Relaxed structures: Bi3TeS2

In Bi3TeS2, one S atom in 12 (6-fold site) was replaced by C, P or Se. All runs used one cell of 36 atoms, in which the atoms and the lattice relaxed.

Bi3TeS2 (P-3m1), relaxed in rVV10 (our DFT code):
{"group": "P-3m1", "cell": {"a": 4.281, "c": 23.34}, "sites": [["Bi", "2c", 0, 0, 0.1091], ["Bi", "2d", "1/3", "2/3", 0.4613], ["Bi", "2d", "1/3", "2/3", 0.7382], ["S", "2d", "1/3", "2/3", 0.1871], ["S", "2d", "1/3", "2/3", 0.9477], ["Te", "2c", 0, 0, 0.341]]}

Bi3TeS2 (P-3m1), relaxed in SCAN+rVV10 (VASP):
{"group": "P-3m1", "cell": {"a": 4.199, "c": 22.984}, "sites": [["Bi", "2c", 0, 0, 0.1115], ["Bi", "2d", "1/3", "2/3", 0.4614], ["Bi", "2d", "1/3", "2/3", 0.736], ["S", "2d", "1/3", "2/3", 0.189], ["S", "2d", "1/3", "2/3", 0.9457], ["Te", "2c", 0, 0, 0.3435]]}

Bi3TeS2 (P-3m1), relaxed in r2SCAN+rVV10 (our DFT code):
{"group": "P-3m1", "cell": {"a": 4.196, "c": 23.59}, "sites": [["Bi", "2c", 0, 0, 0.1113], ["Bi", "2d", "1/3", "2/3", 0.4623], ["Bi", "2d", "1/3", "2/3", 0.7395], ["S", "2d", "1/3", "2/3", 0.1873], ["S", "2d", "1/3", "2/3", 0.9443], ["Te", "2c", 0, 0, 0.3377]]}

Bi3TeS2 (P-3m1), relaxed in LDA (CP2K):
{"group": "P-3m1", "cell": {"a": 4.172, "c": 22.428}, "sites": [["Bi", "2c", 0, 0, 0.1082], ["Bi", "2d", "1/3", "2/3", 0.2615], ["Bi", "2d", "1/3", "2/3", 0.5391], ["S", "2d", "1/3", "2/3", 0.0485], ["S", "2d", "1/3", "2/3", 0.8138], ["Te", "2c", 0, 0, 0.3426]]}

C substituting for S (6-fold site) in Bi3TeS2 (P-3m1), 1 in 12, relaxed in r2SCAN+D3(BJ) (our DFT code):
{"group": "P31m", "cell": {"a": 7.162, "c": 23.388}, "sites": [["Bi", "1a", 0, 0, 0.2648], ["Bi", "1a", 0, 0, 0.5646], ["Bi", "2b", "1/3", "2/3", 0.2638], ["Bi", "2b", "1/3", "2/3", 0.5428], ["Bi", "3c", 0, 0.2881, 0.7422], ["Bi", "3c", 0, 0.3065, 0.4696], ["Bi", "3c", 0, 0.6669, 0.1099], ["Bi", "3c", 0, 0.6735, 0.8814], ["C", "1a", 0, 0, 0.7938], ["S", "1a", 0, 0, 0.052], ["S", "2b", "1/3", "2/3", 0.0528], ["S", "2b", "1/3", "2/3", 0.8086], ["S", "3c", 0, 0.3323, 0.1884], ["S", "3c", 0, 0.3419, 0.9393], ["Te", "3c", 0, 0.6589, 0.6555], ["Te", "3c", 0, 0.6638, 0.3432]]}

C substituting for S (6-fold site) in Bi3TeS2 (P-3m1), 1 in 12, relaxed in rVV10 (our DFT code):
{"group": "P31m", "cell": {"a": 7.294, "c": 23.413}, "sites": [["Bi", "1a", 0, 0, 0.2642], ["Bi", "1a", 0, 0, 0.5649], ["Bi", "2b", "1/3", "2/3", 0.2627], ["Bi", "2b", "1/3", "2/3", 0.5417], ["Bi", "3c", 0, 0.2889, 0.7442], ["Bi", "3c", 0, 0.3051, 0.4667], ["Bi", "3c", 0, 0.667, 0.1069], ["Bi", "3c", 0, 0.6767, 0.8847], ["C", "1a", 0, 0, 0.798], ["S", "1a", 0, 0, 0.0479], ["S", "2b", "1/3", "2/3", 0.0486], ["S", "2b", "1/3", "2/3", 0.8103], ["S", "3c", 0, 0.332, 0.1867], ["S", "3c", 0, 0.3401, 0.9437], ["Te", "3c", 0, 0.6574, 0.6559], ["Te", "3c", 0, 0.6626, 0.3439]]}

C substituting for S (6-fold site) in Bi3TeS2 (P-3m1), 1 in 12, relaxed in SCAN+rVV10 (VASP):
{"group": "P31m", "cell": {"a": 7.151, "c": 23.135}, "sites": [["Bi", "1a", 0, 0, 0.2667], ["Bi", "1a", 0, 0, 0.5646], ["Bi", "2b", "1/3", "2/3", 0.2658], ["Bi", "2b", "1/3", "2/3", 0.5408], ["Bi", "3c", 0, 0.2883, 0.7414], ["Bi", "3c", 0, 0.3039, 0.4675], ["Bi", "3c", 0, 0.6669, 0.1098], ["Bi", "3c", 0, 0.6757, 0.8817], ["C", "1a", 0, 0, 0.796], ["S", "1a", 0, 0, 0.0505], ["S", "2b", "1/3", "2/3", 0.0513], ["S", "2b", "1/3", "2/3", 0.8078], ["S", "3c", 0, 0.3322, 0.1891], ["S", "3c", 0, 0.3417, 0.9409], ["Te", "3c", 0, 0.6571, 0.6534], ["Te", "3c", 0, 0.6634, 0.3466]]}

C substituting for S (6-fold site) in Bi3TeS2 (P-3m1), 1 in 12, relaxed in r2SCAN+rVV10 (our DFT code):
{"group": "P31m", "cell": {"a": 7.166, "c": 23.368}, "sites": [["Bi", "1a", 0, 0, 0.2646], ["Bi", "1a", 0, 0, 0.5646], ["Bi", "2b", "1/3", "2/3", 0.2636], ["Bi", "2b", "1/3", "2/3", 0.5434], ["Bi", "3c", 0, 0.2884, 0.7427], ["Bi", "3c", 0, 0.307, 0.4699], ["Bi", "3c", 0, 0.6669, 0.1095], ["Bi", "3c", 0, 0.6764, 0.8811], ["C", "1a", 0, 0, 0.7956], ["S", "1a", 0, 0, 0.0515], ["S", "2b", "1/3", "2/3", 0.0522], ["S", "2b", "1/3", "2/3", 0.8083], ["S", "3c", 0, 0.3323, 0.1882], ["S", "3c", 0, 0.3414, 0.9393], ["Te", "3c", 0, 0.6586, 0.6559], ["Te", "3c", 0, 0.6639, 0.3432]]}

C substituting for S (6-fold site) in Bi3TeS2 (P-3m1), 1 in 12, relaxed in LDA (CP2K):
{"group": "P31m", "cell": {"a": 7.102, "c": 22.568}, "sites": [["Bi", "1a", 0, 0, 0.2631], ["Bi", "1a", 0, 0, 0.5633], ["Bi", "2b", "1/3", "2/3", 0.2617], ["Bi", "2b", "1/3", "2/3", 0.5425], ["Bi", "3c", 0, 0.2913, 0.7452], ["Bi", "3c", 0, 0.3092, 0.4664], ["Bi", "3c", 0, 0.6669, 0.1054], ["Bi", "3c", 0, 0.6779, 0.8864], ["C", "1a", 0, 0, 0.799], ["S", "1a", 0, 0, 0.0433], ["S", "2b", "1/3", "2/3", 0.0439], ["S", "2b", "1/3", "2/3", 0.812], ["S", "3c", 0, 0.3321, 0.1849], ["S", "3c", 0, 0.3408, 0.9481], ["Te", "3c", 0, 0.6566, 0.656], ["Te", "3c", 0, 0.6629, 0.3446]]}

P substituting for S (6-fold site) in Bi3TeS2 (P-3m1), 1 in 12, relaxed in r2SCAN+D3(BJ) (our DFT code):
{"group": "P31m", "cell": {"a": 7.229, "c": 23.482}, "sites": [["Bi", "1a", 0, 0, 0.262], ["Bi", "1a", 0, 0, 0.5448], ["Bi", "2b", "1/3", "2/3", 0.2619], ["Bi", "2b", "1/3", "2/3", 0.5413], ["Bi", "3c", 0, 0.3256, 0.7386], ["Bi", "3c", 0, 0.329, 0.4646], ["Bi", "3c", 0, 0.6668, 0.111], ["Bi", "3c", 0, 0.6784, 0.8867], ["P", "1a", 0, 0, 0.8092], ["S", "1a", 0, 0, 0.0553], ["S", "2b", "1/3", "2/3", 0.0549], ["S", "2b", "1/3", "2/3", 0.8093], ["S", "3c", 0, 0.3275, 0.9437], ["S", "3c", 0, 0.3328, 0.1885], ["Te", "3c", 0, 0.666, 0.3401], ["Te", "3c", 0, 0.6679, 0.6582]]}

P substituting for S (6-fold site) in Bi3TeS2 (P-3m1), 1 in 12, relaxed in rVV10 (our DFT code):
{"group": "P31m", "cell": {"a": 7.371, "c": 23.407}, "sites": [["Bi", "1a", 0, 0, 0.2622], ["Bi", "1a", 0, 0, 0.5448], ["Bi", "2b", "1/3", "2/3", 0.262], ["Bi", "2b", "1/3", "2/3", 0.5409], ["Bi", "3c", 0, 0.3249, 0.7389], ["Bi", "3c", 0, 0.3288, 0.4623], ["Bi", "3c", 0, 0.6668, 0.1084], ["Bi", "3c", 0, 0.6765, 0.8898], ["P", "1a", 0, 0, 0.8104], ["S", "1a", 0, 0, 0.0514], ["S", "2b", "1/3", "2/3", 0.0512], ["S", "2b", "1/3", "2/3", 0.8111], ["S", "3c", 0, 0.3288, 0.948], ["S", "3c", 0, 0.3328, 0.1875], ["Te", "3c", 0, 0.6658, 0.3421], ["Te", "3c", 0, 0.6674, 0.6565]]}

P substituting for S (6-fold site) in Bi3TeS2 (P-3m1), 1 in 12, relaxed in SCAN+rVV10 (VASP):
{"group": "P31m", "cell": {"a": 7.229, "c": 23.115}, "sites": [["Bi", "1a", 0, 0, 0.2648], ["Bi", "1a", 0, 0, 0.5447], ["Bi", "2b", "1/3", "2/3", 0.2647], ["Bi", "2b", "1/3", "2/3", 0.5406], ["Bi", "3c", 0, 0.3248, 0.7362], ["Bi", "3c", 0, 0.3285, 0.4629], ["Bi", "3c", 0, 0.6668, 0.1116], ["Bi", "3c", 0, 0.6773, 0.8867], ["P", "1a", 0, 0, 0.8078], ["S", "1a", 0, 0, 0.0542], ["S", "2b", "1/3", "2/3", 0.0541], ["S", "2b", "1/3", "2/3", 0.8083], ["S", "3c", 0, 0.3284, 0.9451], ["S", "3c", 0, 0.3328, 0.19], ["Te", "3c", 0, 0.666, 0.3446], ["Te", "3c", 0, 0.6673, 0.6539]]}

P substituting for S (6-fold site) in Bi3TeS2 (P-3m1), 1 in 12, relaxed in r2SCAN+rVV10 (our DFT code):
{"group": "P31m", "cell": {"a": 7.235, "c": 23.469}, "sites": [["Bi", "1a", 0, 0, 0.262], ["Bi", "1a", 0, 0, 0.545], ["Bi", "2b", "1/3", "2/3", 0.2619], ["Bi", "2b", "1/3", "2/3", 0.5414], ["Bi", "3c", 0, 0.3256, 0.7385], ["Bi", "3c", 0, 0.329, 0.4646], ["Bi", "3c", 0, 0.6668, 0.1109], ["Bi", "3c", 0, 0.6782, 0.8868], ["P", "1a", 0, 0, 0.8091], ["S", "1a", 0, 0, 0.055], ["S", "2b", "1/3", "2/3", 0.0547], ["S", "2b", "1/3", "2/3", 0.8094], ["S", "3c", 0, 0.3276, 0.944], ["S", "3c", 0, 0.3328, 0.1885], ["Te", "3c", 0, 0.666, 0.3402], ["Te", "3c", 0, 0.6679, 0.6579]]}

P substituting for S (6-fold site) in Bi3TeS2 (P-3m1), 1 in 12, relaxed in HSE06+D3(BJ) (our DFT code):
{"group": "P31m", "cell": {"a": 7.124, "c": 22.74}, "sites": [["Bi", "1a", 0, 0, 0.265], ["Bi", "1a", 0, 0, 0.5445], ["Bi", "2b", "1/3", "2/3", 0.2648], ["Bi", "2b", "1/3", "2/3", 0.5416], ["Bi", "3c", 0, 0.3252, 0.7362], ["Bi", "3c", 0, 0.3297, 0.4626], ["Bi", "3c", 0, 0.6667, 0.111], ["Bi", "3c", 0, 0.6769, 0.8868], ["P", "1a", 0, 0, 0.8076], ["S", "1a", 0, 0, 0.0537], ["S", "2b", "1/3", "2/3", 0.0531], ["S", "2b", "1/3", "2/3", 0.8083], ["S", "3c", 0, 0.3284, 0.9456], ["S", "3c", 0, 0.3327, 0.1901], ["Te", "3c", 0, 0.6659, 0.3454], ["Te", "3c", 0, 0.6672, 0.6534]]}

P substituting for S (6-fold site) in Bi3TeS2 (P-3m1), 1 in 12, relaxed in LDA (CP2K):
{"group": "P31m", "cell": {"a": 7.178, "c": 22.529}, "sites": [["Bi", "1a", 0, 0, 0.2612], ["Bi", "1a", 0, 0, 0.5455], ["Bi", "2b", "1/3", "2/3", 0.261], ["Bi", "2b", "1/3", "2/3", 0.5412], ["Bi", "3c", 0, 0.3254, 0.7399], ["Bi", "3c", 0, 0.3286, 0.4619], ["Bi", "3c", 0, 0.667, 0.1067], ["Bi", "3c", 0, 0.6753, 0.8913], ["P", "1a", 0, 0, 0.8124], ["S", "1a", 0, 0, 0.0464], ["S", "2b", "1/3", "2/3", 0.0465], ["S", "2b", "1/3", "2/3", 0.8133], ["S", "3c", 0, 0.329, 0.9525], ["S", "3c", 0, 0.3329, 0.1858], ["Te", "3c", 0, 0.6657, 0.3429], ["Te", "3c", 0, 0.6672, 0.6559]]}

Se substituting for S (6-fold site) in Bi3TeS2 (P-3m1), 1 in 12, relaxed in r2SCAN+D3(BJ) (our DFT code) (doubtful):
{"group": "P31m", "cell": {"a": 7.273, "c": 23.651}, "sites": [["Bi", "1a", 0, 0, 0.2607], ["Bi", "1a", 0, 0, 0.5365], ["Bi", "2b", "1/3", "2/3", 0.2607], ["Bi", "2b", "1/3", "2/3", 0.5368], ["Bi", "3c", 0, 0.3337, 0.4617], ["Bi", "3c", 0, 0.3381, 0.7377], ["Bi", "3c", 0, 0.6627, 0.8901], ["Bi", "3c", 0, 0.6667, 0.1122], ["S", "1a", 0, 0, 0.057], ["S", "2b", "1/3", "2/3", 0.0569], ["S", "2b", "1/3", "2/3", 0.8128], ["S", "3c", 0, 0.3304, 0.9453], ["S", "3c", 0, 0.3333, 0.1878], ["Se", "1a", 0, 0, 0.8124], ["Te", "3c", 0, 0.6667, 0.3374], ["Te", "3c", 0, 0.6701, 0.6609]]}

Se substituting for S (6-fold site) in Bi3TeS2 (P-3m1), 1 in 12, relaxed in rVV10 (our DFT code):
{"group": "P31m", "cell": {"a": 7.429, "c": 23.337}, "sites": [["Bi", "1a", 0, 0, 0.2622], ["Bi", "1a", 0, 0, 0.5376], ["Bi", "2b", "1/3", "2/3", 0.2623], ["Bi", "2b", "1/3", "2/3", 0.538], ["Bi", "3c", 0, 0.3338, 0.4604], ["Bi", "3c", 0, 0.3384, 0.736], ["Bi", "3c", 0, 0.6625, 0.8925], ["Bi", "3c", 0, 0.6666, 0.1099], ["S", "1a", 0, 0, 0.0534], ["S", "2b", "1/3", "2/3", 0.0532], ["S", "2b", "1/3", "2/3", 0.8128], ["S", "3c", 0, 0.3302, 0.9491], ["S", "3c", 0, 0.3333, 0.1877], ["Se", "1a", 0, 0, 0.8125], ["Te", "3c", 0, 0.6667, 0.3414], ["Te", "3c", 0, 0.6702, 0.6568]]}

Se substituting for S (6-fold site) in Bi3TeS2 (P-3m1), 1 in 12, relaxed in SCAN+rVV10 (VASP):
{"group": "P31m", "cell": {"a": 7.288, "c": 23.012}, "sites": [["Bi", "1a", 0, 0, 0.2645], ["Bi", "1a", 0, 0, 0.5372], ["Bi", "2b", "1/3", "2/3", 0.2645], ["Bi", "2b", "1/3", "2/3", 0.5375], ["Bi", "3c", 0, 0.3337, 0.4605], ["Bi", "3c", 0, 0.3383, 0.7342], ["Bi", "3c", 0, 0.6623, 0.8899], ["Bi", "3c", 0, 0.6666, 0.112], ["S", "1a", 0, 0, 0.0549], ["S", "2b", "1/3", "2/3", 0.0549], ["S", "2b", "1/3", "2/3", 0.8115], ["S", "3c", 0, 0.3296, 0.9467], ["S", "3c", 0, 0.3333, 0.1899], ["Se", "1a", 0, 0, 0.8104], ["Te", "3c", 0, 0.6667, 0.3438], ["Te", "3c", 0, 0.6705, 0.6549]]}

Se substituting for S (6-fold site) in Bi3TeS2 (P-3m1), 1 in 12, relaxed in r2SCAN+rVV10 (our DFT code):
{"group": "P31m", "cell": {"a": 7.279, "c": 23.609}, "sites": [["Bi", "1a", 0, 0, 0.2608], ["Bi", "1a", 0, 0, 0.5366], ["Bi", "2b", "1/3", "2/3", 0.2608], ["Bi", "2b", "1/3", "2/3", 0.5369], ["Bi", "3c", 0, 0.3337, 0.4616], ["Bi", "3c", 0, 0.338, 0.7376], ["Bi", "3c", 0, 0.6626, 0.8903], ["Bi", "3c", 0, 0.6667, 0.112], ["S", "1a", 0, 0, 0.0567], ["S", "2b", "1/3", "2/3", 0.0565], ["S", "2b", "1/3", "2/3", 0.8128], ["S", "3c", 0, 0.3304, 0.9456], ["S", "3c", 0, 0.3333, 0.1877], ["Se", "1a", 0, 0, 0.8124], ["Te", "3c", 0, 0.6667, 0.3377], ["Te", "3c", 0, 0.6701, 0.6606]]}

Se substituting for S (6-fold site) in Bi3TeS2 (P-3m1), 1 in 12, relaxed in LDA (CP2K):
{"group": "P31m", "cell": {"a": 7.24, "c": 22.429}, "sites": [["Bi", "1a", 0, 0, 0.2616], ["Bi", "1a", 0, 0, 0.5379], ["Bi", "2b", "1/3", "2/3", 0.2616], ["Bi", "2b", "1/3", "2/3", 0.5383], ["Bi", "3c", 0, 0.3337, 0.4601], ["Bi", "3c", 0, 0.3381, 0.7367], ["Bi", "3c", 0, 0.6625, 0.8937], ["Bi", "3c", 0, 0.6667, 0.1087], ["S", "1a", 0, 0, 0.0491], ["S", "2b", "1/3", "2/3", 0.0491], ["S", "2b", "1/3", "2/3", 0.8141], ["S", "3c", 0, 0.3301, 0.9533], ["S", "3c", 0, 0.3334, 0.1865], ["Se", "1a", 0, 0, 0.8138], ["Te", "3c", 0, 0.6668, 0.3427], ["Te", "3c", 0, 0.6701, 0.6555]]}
